Relaxed structures: P6222 NbSi2(0001) on Fddd TiGe2(001)

1 cell of NbSi2(0001) on 1 of TiGe2(001), with [11-20] along [110]; the film is strained by +4.8% and +3.6% in the plane and −1.6% along its normal. The learned potential PET-MAD placed the film on the substrate, for up to three pairs of terminations. DFT then relaxed up to 6 Å on each side of the interface, with the rest of the substrate held and the rest of the film rigid, and the same atoms of each slab alone.

The interface (12 Ge, 6 Nb, 12 Si and 6 Ti atoms), relaxed in r2SCAN+rVV10:
36
Lattice="4.9729 0 0 2.4436 4.3312 0 0 0 38.4" pbc="T T F"
Ge 2.481 1.595 7.349
Ge 4.94 2.739 7.354
Ti 2.443 4.328 7.513
Ti 4.93 4.33 9.536
Ge 4.912 1.434 9.593
Ge 2.506 2.889 9.593
Ge 1.262 0.734 11.73
Ti 3.708 2.166 11.749
Ge 6.152 3.595 11.73
Ge 3.727 0.719 13.911
Ti 6.193 2.166 13.927
Ge 3.687 3.612 13.912
Ti 4.972 0.001 16.083
Ge 2.482 1.436 16.098
Ge 4.932 2.897 16.099
Ti 2.485 0.001 18.303
Ge 5.02 1.43 18.268
Ge 2.394 2.904 18.268
Si 1.194 0.657 20.444
Nb 3.707 2.167 20.441
Si 6.22 3.678 20.444
Si 3.639 0.704 22.582
Nb 6.193 2.168 22.565
Si 3.775 3.631 22.583
Nb 4.971 0.002 24.706
Si 2.473 1.355 24.734
Si 4.941 2.98 24.735
Si 1.297 0.695 26.891
Nb 3.706 2.167 26.895
Si 6.117 3.642 26.892
Si 3.679 0.692 29.029
Nb 6.194 2.168 29.047
Si 3.74 3.647 29.027
Nb 4.972 0.002 31.082
Si 2.597 1.422 31.172
Si 4.832 2.93 31.167

The strained slab of P6222 NbSi2(0001) alone (6 Nb and 12 Si atoms), relaxed in r2SCAN+rVV10:
18
Lattice="4.9729 0 0 2.4436 4.3312 0 0 0 24" pbc="T T F"
Si 1.176 0.531 6.596
Si 6.252 3.803 6.593
Nb 3.703 2.166 6.713
Nb 6.193 2.166 8.714
Si 3.626 0.694 8.761
Si 3.786 3.636 8.762
Nb 4.97 0 10.904
Si 2.468 1.364 10.905
Si 4.944 2.967 10.906
Si 1.296 0.693 13.072
Nb 3.705 2.165 13.077
Si 6.116 3.64 13.074
Si 3.678 0.69 15.211
Nb 6.194 2.166 15.229
Si 3.739 3.645 15.209
Nb 4.971 0 17.264
Si 4.831 2.928 17.349
Si 2.596 1.42 17.353
